Relaxed structures from a DFT study of the reaction Si-H + H2S → Si-SH + H2 of one molecule with one Si-H bond in hydrogenated amorphous silicon nitride (SiN:H) with 20% H (modelled as Si44N62H26)

They can include metastable forms, forms that only their symmetry keeps from distorting, and reference structures, such as a clean host or a free molecule. Many lattices were held, and may come from another functional. Learned potentials proposed many of the starting structures, and made any amorphous part.

A cell of the film with the gas or its products, at a minimum along the reaction's path (28 H, 62 N, 1 S and 44 Si atoms), relaxed in r2SCAN+rVV10:
135
Lattice="11.3956 -0.1484 0.1518 -0.1483 11.091 -0.0746 0.1514 -0.0749 10.7624" pbc="T T T"
N 1.534 4.748 0.084
N 7.658 5.641 0.187
N 1.596 10.489 0.327
Si 8.627 2.41 0.366
N 5.615 3.978 0.436
N 6.046 10.213 0.445
N 9.839 1.199 0.528
Si 3.835 7.232 0.502
H 2.59 10.513 0.551
Si 11.024 2.406 0.707
N 9.771 3.647 0.881
Si 6.659 6.88 0.944
N 0.713 7.403 1.036
N 7.239 1.706 1.085
H 3.619 5.926 1.128
Si 7.565 9.7 1.095
Si 0.727 9.246 1.211
N 10.558 9.854 1.306
N 3.294 3.061 1.444
Si 8.815 4.987 1.418
H 3.523 8.309 1.471
Si 1.712 3.853 1.554
N 7.621 8.101 1.685
N 0.71 2.419 1.839
Si 5.989 4.428 2.133
N 9.641 6.262 2.215
N 5.792 6.145 2.274
Si -0.02 6.411 2.289
N 8.078 10.736 2.417
N 0.624 4.825 2.508
N 7.71 4.246 2.554
H 5.054 0.073 2.671
Si 7.206 1.109 2.725
Si 4.099 2.226 2.839
N 1.297 9.238 2.815
Si 9.774 10.335 2.786
N 5.402 1.008 2.9
Si 8.7 7.561 2.973
H 1.7 10.127 3.09
Si 0.951 1.563 3.258
N 5.036 3.638 3.391
N 2.696 1.428 3.477
N 9.798 8.776 3.547
N 11.22 0.126 3.687
H 5.235 8.254 3.699
Si 5.858 6.92 3.841
N 0.21 7.016 3.857
Si 0.052 8.678 3.878
Si 0.137 4.154 4.047
N 7.91 1.996 4.078
Si 8.208 3.765 4.151
N 7.553 7.14 4.204
H 2.947 0.811 4.26
H 3.863 9.217 4.302
N 0.398 2.547 4.543
N 9.841 4.348 4.745
N 1.45 4.853 4.938
Si 5.318 4.296 4.982
N 4.921 6.028 5.053
H 7.894 6.718 5.065
Si 1.049 6.45 5.211
S 3.449 10.14 5.189
N 7.022 4.352 5.279
Si 10.842 10.845 5.292
N 9.282 -0.05 5.369
N 0.289 9.436 5.404
N 2.393 7.412 5.522
Si 8.025 1.159 5.615
H 6.822 10.163 5.579
H 1.847 4.391 5.754
H 8.747 10.281 5.848
Si 1.87 8.991 6.118
N 6.907 -0.051 6.172
Si 0.552 2.408 6.232
Si 3.814 6.682 6.241
H 5.024 2.4 6.303
N 4.658 3.358 6.297
Si 10.178 4.897 6.426
N 0.13 0.765 6.603
N 11.241 6.299 6.629
H 1.532 10.855 6.647
H 1.958 2.555 6.702
N 7.827 2.402 6.891
H 4.411 0.115 6.964
Si 7.371 4.095 6.955
N 11.013 3.518 7.104
H 9.678 9.133 7.084
H 2.055 10.583 7.138
N 8.721 5.124 7.281
N 3.479 5.385 7.356
N 4.261 7.925 7.365
H 5.242 8.155 7.535
N 9.271 9.844 7.695
Si 6.321 10.854 7.746
N 4.926 0.441 7.784
H 0.08 3.995 7.805
H 8.575 5.969 7.828
N 1.635 8.453 7.801
Si 4.508 4.111 7.876
Si 0.207 7.403 7.891
Si 10.542 0.052 8.105
H 2.515 1.339 8.149
H 10.25 2.284 8.159
H 3.085 5.828 8.191
H 1.508 4.181 8.294
N 6.222 4.409 8.324
H 10.475 8.105 8.322
N 9.749 1.453 8.511
Si 8.156 1.931 8.511
N 6.575 9.263 8.502
Si 3.149 8.31 8.651
N 2.556 0.568 8.81
H 8.477 7.605 8.867
Si 8.273 9.072 8.867
N 7.169 0.704 9.098
Si 4.114 0.197 9.246
N 0.329 6.321 9.195
N 3.685 3.419 9.283
N 11.208 10.592 9.431
Si 1.955 3.576 9.532
N 4.022 9.574 9.544
H 10.845 5.705 9.57
N 8.11 3.117 9.724
Si 1.337 0.46 9.939
N 2.886 7.135 9.906
N 0.97 2.213 10.031
Si 6.948 4.342 9.976
Si 5.611 9.061 9.968
N 8.662 9.752 10.389
N 4.835 1.204 10.49
Si 1.434 6.376 10.471
N 5.61 7.465 10.642
Si 6.468 0.703 10.712
Si 10.09 10.578 10.726
Si 4.429 2.889 10.775

A cell of the film after the reaction, with the volatile product taken out (26 H, 62 N, 1 S and 44 Si atoms), relaxed in r2SCAN+rVV10:
133
Lattice="11.3956 -0.1484 0.1518 -0.1483 11.091 -0.0746 0.1514 -0.0749 10.7624" pbc="T T T"
N 1.535 4.727 0.065
N 7.66 5.639 0.179
N 1.615 10.461 0.307
Si 8.627 2.406 0.363
N 5.622 3.979 0.426
N 6.046 10.214 0.438
N 9.836 1.194 0.492
Si 3.833 7.236 0.472
H 2.617 10.455 0.494
Si 11.035 2.387 0.673
N 9.777 3.637 0.874
Si 6.655 6.881 0.927
N 0.724 7.39 1.034
N 7.236 1.708 1.085
H 3.616 5.924 1.087
Si 7.564 9.699 1.087
Si 0.741 9.239 1.211
N 10.575 9.861 1.298
N 3.301 3.068 1.429
Si 8.819 4.981 1.407
H 3.519 8.308 1.446
Si 1.713 3.84 1.539
N 7.614 8.1 1.673
N 0.707 2.405 1.818
Si 5.989 4.439 2.124
N 9.64 6.258 2.205
N 5.78 6.157 2.261
Si -0.02 6.397 2.281
N 8.085 10.737 2.409
N 7.71 4.25 2.546
N 0.629 4.812 2.5
H 5.046 0.076 2.684
Si 7.206 1.108 2.723
Si 4.107 2.237 2.821
N 1.289 9.224 2.827
Si 9.783 10.327 2.774
N 5.402 1.01 2.906
Si 8.688 7.556 2.959
H 1.708 10.103 3.114
Si 0.952 1.553 3.239
N 2.7 1.448 3.447
N 5.038 3.649 3.382
N 9.784 8.769 3.528
N 11.226 0.111 3.689
H 5.182 8.279 3.727
Si 5.832 6.946 3.826
N 0.195 7 3.853
Si 0.026 8.662 3.874
Si 0.147 4.137 4.041
N 7.907 1.996 4.075
Si 8.207 3.765 4.144
N 7.532 7.15 4.187
H 2.925 0.921 4.293
N 0.415 2.529 4.538
N 9.849 4.329 4.737
N 1.465 4.847 4.927
Si 5.318 4.311 4.972
N 4.908 6.042 5.043
H 7.864 6.734 5.055
H 4.039 9.607 5.061
Si 1.042 6.437 5.2
N 7.024 4.359 5.275
Si 10.866 10.85 5.305
N 9.315 -0.002 5.422
N 0.21 9.39 5.421
N 2.371 7.436 5.52
S 3.092 10.439 5.523
Si 8.028 1.166 5.615
H 6.942 10.131 5.617
H 1.851 4.384 5.748
H 8.816 10.368 5.981
N 6.918 -0.071 6.165
Si 0.598 2.372 6.227
Si 3.807 6.703 6.234
Si 1.746 8.932 6.161
H 5.019 2.421 6.297
N 4.652 3.378 6.286
Si 10.188 4.864 6.419
N 0.24 0.712 6.617
N 11.249 6.27 6.63
H 2 2.57 6.681
N 7.815 2.401 6.892
H 4.423 0.213 6.994
Si 7.372 4.092 6.952
N 11.036 3.484 7.082
H 9.694 9.097 7.085
N 8.739 5.098 7.284
N 4.217 7.988 7.323
N 3.502 5.42 7.368
H 5.2 8.192 7.53
N 9.29 9.816 7.688
N 4.979 0.512 7.8
H 0.083 3.953 7.797
H 8.594 5.959 7.806
N 1.56 8.476 7.831
Si 6.341 10.866 7.751
Si 4.515 4.123 7.869
Si 0.164 7.365 7.91
H 2.436 1.149 7.972
Si 10.58 0.029 8.085
H 10.252 2.259 8.061
H 3.128 5.864 8.211
H 1.515 4.169 8.28
N 6.229 4.415 8.317
H 10.401 8.025 8.333
N 9.768 1.434 8.45
Si 8.178 1.921 8.507
N 6.575 9.267 8.49
Si 3.117 8.351 8.639
N 2.539 0.455 8.708
H 8.444 7.592 8.864
Si 8.273 9.063 8.86
N 7.206 0.693 9.115
Si 4.111 0.213 9.213
N 0.315 6.288 9.206
N 3.696 3.417 9.267
N 11.205 10.568 9.428
Si 1.967 3.552 9.51
N 4.029 9.586 9.525
H 10.847 5.645 9.585
N 8.123 3.113 9.715
Si 1.359 0.413 9.891
N 2.875 7.146 9.879
N 1.003 2.175 10.007
Si 6.958 4.338 9.965
Si 5.611 9.067 9.955
N 8.667 9.732 10.386
N 4.825 1.204 10.485
Si 1.437 6.362 10.465
N 5.61 7.466 10.619
Si 6.464 0.704 10.708
Si 10.092 10.567 10.715
Si 4.435 2.893 10.761

A cell of the film after the reaction, with the volatile product taken out (26 H, 62 N, 1 S and 44 Si atoms), relaxed in r2SCAN+rVV10:
133
Lattice="11.3956 -0.1484 0.1518 -0.1483 11.091 -0.0746 0.1514 -0.0749 10.7624" pbc="T T T"
N 1.518 4.696 0.076
N 7.642 5.608 0.187
N 1.594 10.437 0.312
Si 8.607 2.375 0.374
N 5.601 3.947 0.435
N 6.027 10.182 0.447
N 9.817 1.163 0.507
Si 3.819 7.204 0.482
H 2.594 10.437 0.51
Si 11.015 2.356 0.688
N 9.758 3.606 0.884
Si 6.641 6.853 0.936
N 0.703 7.359 1.035
N 7.213 1.675 1.091
H 3.6 5.891 1.093
Si 7.546 9.67 1.095
Si 0.719 9.211 1.211
N 10.552 9.828 1.306
N 3.281 3.026 1.439
Si 8.802 4.952 1.417
H 3.504 8.274 1.456
Si 1.695 3.809 1.552
N 7.602 8.071 1.68
N 0.693 2.373 1.831
Si 5.972 4.413 2.131
N 9.624 6.229 2.215
N 5.764 6.13 2.268
Si -0.037 6.37 2.289
N 8.066 10.708 2.419
N 0.608 4.782 2.511
N 7.692 4.222 2.555
Si 7.184 1.078 2.732
H 5.014 0.044 2.759
Si 4.09 2.217 2.838
N 1.275 9.197 2.82
Si 9.765 10.299 2.784
N 5.38 0.986 2.921
Si 8.674 7.528 2.97
H 1.724 10.06 3.107
Si 0.926 1.537 3.26
N 5.021 3.627 3.39
N 2.674 1.477 3.513
N 9.774 8.742 3.541
N 11.211 0.085 3.695
H 5.164 8.25 3.735
Si 5.815 6.921 3.833
N 0.185 6.977 3.858
Si 0.023 8.64 3.876
N 7.891 1.968 4.082
Si 0.117 4.114 4.053
Si 8.187 3.738 4.153
N 7.516 7.122 4.196
H 2.893 1.081 4.428
N 0.365 2.505 4.554
N 9.823 4.314 4.748
N 1.433 4.818 4.943
Si 5.301 4.283 4.981
N 4.892 6.011 5.051
H 7.848 6.697 5.059
Si 1.019 6.411 5.213
N 7.005 4.33 5.285
Si 10.851 10.827 5.312
N 9.297 -0.035 5.424
N 0.228 9.383 5.415
S 3.134 10.342 5.429
N 2.354 7.393 5.541
Si 8.013 1.137 5.621
H 4.217 9.568 5.601
H 6.931 10.101 5.619
H 1.821 4.355 5.763
H 8.798 10.334 5.979
N 6.901 -0.103 6.167
Si 0.557 2.355 6.243
Si 3.789 6.663 6.241
Si 1.756 8.911 6.16
H 5.015 2.391 6.303
N 4.636 3.343 6.293
Si 10.161 4.848 6.432
N 0.208 0.694 6.629
N 11.219 6.259 6.637
H 1.966 2.55 6.685
N 7.796 2.371 6.899
H 4.367 0.214 6.987
Si 7.352 4.063 6.961
N 11.003 3.468 7.102
H 9.672 9.065 7.09
N 8.711 5.078 7.296
N 4.209 7.951 7.33
N 3.484 5.381 7.376
H 5.194 8.122 7.558
N 9.269 9.786 7.692
Si 6.311 10.832 7.75
N 4.943 0.47 7.792
H 8.56 5.937 7.819
N 1.555 8.457 7.834
Si 4.496 4.086 7.878
Si 0.155 7.348 7.917
H 2.4 1.085 7.951
H 11.447 3.79 7.967
Si 10.556 -0.002 8.094
H 10.23 2.228 8.105
H 3.103 5.825 8.217
H 1.495 4.132 8.288
N 6.209 4.38 8.327
H 10.401 8.014 8.362
N 9.738 1.397 8.47
Si 8.15 1.889 8.515
N 6.555 9.236 8.495
Si 3.103 8.319 8.649
N 2.514 0.426 8.716
H 8.43 7.564 8.872
Si 8.253 9.036 8.866
N 7.166 0.665 9.114
Si 4.085 0.182 9.216
N 0.312 6.257 9.202
N 3.676 3.383 9.277
N 11.183 10.538 9.436
Si 1.947 3.519 9.52
N 4.012 9.555 9.532
H 10.839 5.621 9.58
N 8.102 3.08 9.725
Si 1.335 0.386 9.898
N 2.862 7.116 9.887
N 0.979 2.146 10.019
Si 6.938 4.306 9.976
Si 5.594 9.037 9.964
N 8.645 9.708 10.391
N 4.801 1.17 10.488
Si 1.423 6.33 10.47
N 5.595 7.436 10.626
Si 6.439 0.671 10.716
Si 10.071 10.538 10.724
Si 4.416 2.858 10.77

A cell of the film with the gas or its products, at a minimum along the reaction's path (28 H, 62 N, 1 S and 44 Si atoms), relaxed in r2SCAN+rVV10:
135
Lattice="11.3956 -0.1484 0.1518 -0.1483 11.091 -0.0746 0.1514 -0.0749 10.7624" pbc="T T T"
Si 4.282 2.966 0.039
N 1.564 4.818 0.196
N 7.651 5.674 0.209
Si 3.926 7.116 0.318
Si 8.663 2.451 0.363
N 6.037 10.275 0.434
N 1.61 10.526 0.362
N 5.643 3.967 0.473
H 3.965 5.685 0.547
N 9.887 1.265 0.617
H 2.61 10.531 0.56
Si 11.077 2.48 0.812
N 9.774 3.707 0.894
Si 6.673 6.943 0.931
N 7.257 1.735 1.06
N 0.675 7.444 1.108
Si 7.553 9.784 1.099
Si 0.727 9.298 1.256
N 10.561 9.909 1.343
Si 8.807 5.035 1.448
N 3.314 2.982 1.458
H 3.556 7.906 1.519
Si 1.773 4.024 1.735
N 7.585 8.186 1.69
N 0.781 2.518 1.942
Si 6.029 4.449 2.152
N 9.547 6.364 2.243
N 5.801 6.195 2.279
H 4.039 5.844 2.378
N 8.074 10.8 2.439
N 0.336 4.842 2.547
Si 11.248 6.319 2.505
N 7.717 4.295 2.595
H 5.078 0.1 2.72
Si 7.211 1.169 2.72
Si 9.777 10.419 2.813
N 5.42 1.046 2.91
Si 4.114 2.244 2.858
H 2.251 6.581 2.855
N 1.31 9.29 2.866
Si 8.65 7.672 2.995
S 2.948 5.446 3.081
H 1.692 10.197 3.121
Si 0.967 1.649 3.351
N 5.052 3.684 3.422
N 2.723 1.495 3.639
N 9.765 8.868 3.577
N 11.236 0.192 3.728
H 5.13 8.313 3.707
Si 5.831 7.017 3.869
N 0.132 7.108 3.911
Si 0.019 8.774 3.914
N 7.895 2.061 4.086
Si 8.164 3.824 4.207
N 7.509 7.259 4.231
Si 11.371 4.061 4.256
H 2.948 1.11 4.56
N 0.357 2.62 4.628
N 9.742 4.401 4.856
Si 5.295 4.371 5.025
N 1.198 4.964 5.066
N 4.917 6.124 5.112
H 7.853 6.851 5.099
N 6.982 4.418 5.324
Si 0.898 6.575 5.321
Si 11.017 -0.135 5.427
N 9.316 0.082 5.447
N 0.24 9.518 5.445
Si 8.022 1.234 5.619
N 2.298 7.516 5.585
H 6.905 10.211 5.553
H 1.757 4.464 5.75
H 8.812 10.443 5.99
N 6.908 -0.005 6.134
H 2.712 10.157 6.071
Si 1.749 9.057 6.245
Si 0.523 2.492 6.328
H 4.956 2.476 6.335
N 4.605 3.44 6.329
Si 3.76 6.786 6.268
Si 10.12 4.959 6.53
N 0.207 0.816 6.684
N 11.103 6.44 6.738
H 1.929 2.704 6.771
H 4.319 0.033 6.925
N 7.822 2.467 6.897
Si 7.334 4.152 6.998
H 9.693 9.155 7.103
N 10.961 3.587 7.216
N 4.157 8.088 7.341
N 8.656 5.191 7.36
N 3.468 5.489 7.396
H 5.141 8.284 7.545
N 4.866 0.421 7.693
N 9.298 9.876 7.711
Si 6.293 10.902 7.697
Si 4.471 4.187 7.92
H 8.497 6.027 7.916
N 1.508 8.552 7.903
H 2.382 1.211 8.005
Si 0.107 7.471 8.038
Si 10.579 0.079 8.143
H 11.44 3.922 8.058
H 3.031 5.914 8.219
H 10.283 2.293 8.382
H 1.481 4.251 8.419
N 6.189 4.446 8.364
Si 8.154 1.973 8.506
N 6.567 9.335 8.48
N 9.73 1.449 8.575
H 10.393 8.147 8.596
Si 3.066 8.42 8.678
N 2.502 0.533 8.752
H 8.42 7.679 8.938
Si 8.263 9.15 8.885
N 7.118 0.768 9.045
Si 4.079 0.241 9.188
N 3.679 3.488 9.333
N 0.294 6.32 9.274
N 11.211 10.641 9.486
Si 1.962 3.631 9.639
N 4.007 9.631 9.56
N 8.127 3.157 9.723
H 10.815 5.703 9.669
N 2.831 7.197 9.889
Si 5.609 9.137 9.948
Si 1.352 0.5 9.963
Si 6.947 4.362 10
N 1 2.252 10.113
N 4.832 1.235 10.419
N 8.656 9.856 10.403
Si 1.405 6.421 10.542
N 5.671 7.529 10.568
Si 6.462 0.753 10.678
Si 10.1 10.652 10.77

A cell of the film with the gas or its products, at a minimum along the reaction's path (28 H, 62 N, 1 S and 44 Si atoms), relaxed in r2SCAN+rVV10:
135
Lattice="11.3956 -0.1484 0.1518 -0.1483 11.091 -0.0746 0.1514 -0.0749 10.7624" pbc="T T T"
Si 4.267 2.942 0.07
N 1.522 4.755 0.147
H 4.13 5.408 0.163
N 7.649 5.627 0.224
N 1.528 10.472 0.342
Si 8.622 2.411 0.404
Si 3.904 6.816 0.356
N 5.664 3.87 0.509
N 6.013 10.23 0.491
N 9.836 1.216 0.576
H 2.52 10.469 0.571
Si 11.032 2.408 0.768
N 9.769 3.652 0.919
Si 6.67 6.883 0.985
N 0.521 7.434 1.024
N 7.235 1.677 1.104
Si 7.533 9.723 1.142
Si 0.612 9.25 1.205
N 10.479 9.883 1.36
N 3.286 3.057 1.514
Si 8.796 4.972 1.474
Si 1.705 3.885 1.633
N 7.609 8.121 1.719
H 4.147 9.839 1.832
N 0.723 2.42 1.906
Si 6.009 4.396 2.189
N 5.87 6.109 2.311
N 9.576 6.251 2.302
S 3.208 6.847 2.372
H 3.669 9.68 2.386
Si 11.303 6.265 2.487
H 2.371 7.938 2.485
N 8.042 10.746 2.481
N 7.718 4.192 2.604
N 0.541 4.817 2.555
H 5.044 0.1 2.828
Si 7.194 1.127 2.766
N 1.238 9.244 2.812
Si 4.098 2.241 2.915
Si 9.732 10.354 2.855
N 5.404 1.045 2.966
Si 8.654 7.573 3.031
H 1.649 10.141 3.053
Si 0.948 1.566 3.329
N 5.021 3.663 3.459
N 2.706 1.395 3.585
N 9.761 8.786 3.596
N 11.214 0.126 3.744
H 5.233 8.306 3.764
N 0.201 7.039 3.887
Si 5.816 6.955 3.871
Si 0.004 8.693 3.925
N 7.905 1.996 4.129
Si 0.114 4.159 4.109
Si 8.197 3.759 4.213
N 7.513 7.166 4.26
H 2.933 0.945 4.476
N 0.407 2.553 4.617
N 9.825 4.339 4.814
Si 5.3 4.337 5.042
N 1.435 4.886 4.98
N 4.906 6.069 5.123
H 7.849 6.713 5.107
N 7.008 4.369 5.332
Si 1.026 6.484 5.255
N 9.294 -0.02 5.445
N 0.253 9.442 5.446
Si 10.855 10.867 5.361
N 2.355 7.495 5.579
H 6.862 10.144 5.613
Si 8.011 1.162 5.66
H 1.833 4.419 5.793
H 8.771 10.318 5.945
H 2.701 10.125 6.114
N 6.895 -0.068 6.195
Si 0.556 2.397 6.312
Si 3.789 6.745 6.293
Si 1.763 8.999 6.266
H 4.995 2.439 6.362
N 4.631 3.398 6.355
Si 10.163 4.887 6.487
N 0.184 0.737 6.682
N 11.212 6.309 6.669
H 1.961 2.579 6.771
N 7.797 2.407 6.928
H 4.298 0.01 6.977
Si 7.353 4.101 7.008
H 9.624 9.079 7.124
N 11.006 3.511 7.168
N 8.709 5.12 7.344
N 3.487 5.448 7.427
N 4.164 8.031 7.401
H 5.146 8.237 7.612
N 4.849 0.383 7.749
N 9.241 9.804 7.733
Si 6.264 10.841 7.759
Si 4.49 4.141 7.939
H 8.566 5.957 7.903
N 1.514 8.469 7.917
H 2.374 1.146 8.002
H 11.449 3.836 8.033
Si 0.127 7.366 7.971
Si 10.528 0.012 8.132
H 10.226 2.239 8.236
H 3.057 5.872 8.253
H 1.506 4.175 8.352
N 6.208 4.409 8.387
H 10.358 8.009 8.428
N 9.704 1.4 8.527
Si 8.124 1.914 8.54
N 6.515 9.271 8.553
N 2.473 0.464 8.749
Si 3.063 8.357 8.731
Si 8.215 9.078 8.918
H 8.393 7.608 8.966
N 7.084 0.721 9.103
Si 4.044 0.195 9.234
N 0.288 6.244 9.231
N 3.678 3.424 9.341
N 11.154 10.575 9.481
Si 1.949 3.571 9.59
H 10.803 5.637 9.629
N 3.966 9.594 9.615
N 8.124 3.104 9.75
Si 1.301 0.436 9.936
Si 6.949 4.31 10.03
N 2.814 7.161 9.976
Si 5.55 9.08 10.035
N 0.975 2.198 10.082
N 8.607 9.794 10.424
N 4.777 1.188 10.493
Si 1.358 6.383 10.533
Si 6.423 0.705 10.735
N 5.585 7.502 10.722
Si 10.04 10.603 10.766

A cell of the film after the reaction, with the volatile product taken out (26 H, 62 N, 1 S and 44 Si atoms), relaxed in r2SCAN+rVV10:
133
Lattice="11.3956 -0.1484 0.1518 -0.1483 11.091 -0.0746 0.1514 -0.0749 10.7624" pbc="T T T"
Si 4.267 2.943 0.068
N 1.523 4.756 0.151
H 4.103 5.421 0.233
N 7.651 5.623 0.226
N 1.534 10.469 0.342
Si 8.617 2.41 0.407
Si 3.905 6.84 0.374
N 5.661 3.874 0.508
N 5.999 10.224 0.506
H 2.534 10.442 0.536
N 9.832 1.215 0.577
Si 11.028 2.406 0.768
N 9.769 3.649 0.919
Si 6.669 6.877 0.985
N 0.532 7.436 1.028
N 7.23 1.674 1.107
Si 7.525 9.715 1.147
Si 0.612 9.254 1.203
N 10.481 9.886 1.359
N 3.284 3.052 1.514
Si 8.799 4.971 1.475
Si 1.704 3.876 1.631
N 7.61 8.113 1.723
N 0.717 2.419 1.908
Si 6.006 4.393 2.19
N 5.863 6.107 2.314
N 9.587 6.248 2.298
S 3.247 7.008 2.385
Si 11.316 6.266 2.487
H 2.38 8.096 2.488
N 8.038 10.74 2.483
N 7.718 4.192 2.603
N 0.561 4.822 2.561
H 5.041 0.078 2.737
Si 7.186 1.116 2.766
N 1.236 9.259 2.812
N 5.389 1.017 2.948
Si 4.093 2.227 2.909
Si 9.73 10.352 2.854
Si 8.661 7.564 3.031
H 1.671 10.146 3.05
Si 0.943 1.563 3.329
N 5.024 3.644 3.459
N 2.701 1.379 3.576
N 9.765 8.784 3.593
N 11.204 0.129 3.746
H 5.279 8.322 3.793
N 0.207 7.043 3.887
Si 5.827 6.954 3.876
Si 0.005 8.697 3.927
N 7.89 1.99 4.13
Si 0.122 4.159 4.112
Si 8.195 3.755 4.212
N 7.53 7.144 4.26
H 2.931 0.919 4.461
N 0.416 2.553 4.619
N 9.828 4.334 4.811
Si 5.298 4.332 5.041
N 1.438 4.888 4.988
N 4.905 6.065 5.12
H 7.867 6.679 5.1
N 7.006 4.363 5.332
Si 1.028 6.487 5.256
N 0.252 9.445 5.448
Si 10.85 10.868 5.364
N 9.29 -0.019 5.453
N 2.356 7.498 5.581
H 6.858 10.139 5.615
Si 8.003 1.158 5.663
H 1.829 4.426 5.808
H 8.77 10.324 5.963
H 2.699 10.128 6.118
N 6.891 -0.073 6.198
Si 0.558 2.396 6.316
Si 3.791 6.744 6.29
Si 1.763 9.001 6.269
H 4.993 2.436 6.364
N 4.629 3.395 6.356
Si 10.163 4.885 6.486
N 0.183 0.737 6.685
N 11.212 6.308 6.669
H 1.961 2.577 6.78
N 7.792 2.402 6.93
H 4.298 0.009 6.977
Si 7.352 4.098 7.008
H 9.623 9.077 7.131
N 11.005 3.51 7.169
N 8.709 5.116 7.341
N 3.487 5.448 7.426
N 4.167 8.03 7.399
H 5.148 8.233 7.615
N 9.239 9.803 7.738
N 4.847 0.383 7.75
Si 6.262 10.838 7.762
Si 4.489 4.142 7.938
H 8.565 5.955 7.898
N 1.514 8.468 7.919
H 2.372 1.143 8.002
H 11.443 3.833 8.036
Si 0.127 7.365 7.972
Si 10.526 0.013 8.135
H 10.221 2.239 8.235
H 3.065 5.875 8.254
H 1.501 4.178 8.355
N 6.208 4.409 8.387
H 10.358 8.008 8.428
N 9.701 1.4 8.53
Si 8.119 1.911 8.544
N 6.512 9.27 8.559
Si 3.065 8.353 8.729
N 2.472 0.463 8.751
Si 8.211 9.076 8.922
H 8.393 7.607 8.967
N 7.082 0.716 9.108
Si 4.043 0.193 9.235
N 0.288 6.246 9.236
N 3.676 3.428 9.342
N 11.152 10.577 9.485
Si 1.949 3.573 9.592
H 10.803 5.641 9.636
N 3.965 9.591 9.616
N 8.12 3.102 9.752
Si 1.3 0.437 9.938
Si 6.947 4.31 10.03
N 2.82 7.154 9.971
Si 5.547 9.076 10.042
N 0.974 2.199 10.085
N 8.601 9.791 10.43
N 4.775 1.188 10.493
Si 1.363 6.384 10.532
Si 6.418 0.699 10.74
N 5.595 7.489 10.706
Si 10.034 10.602 10.767
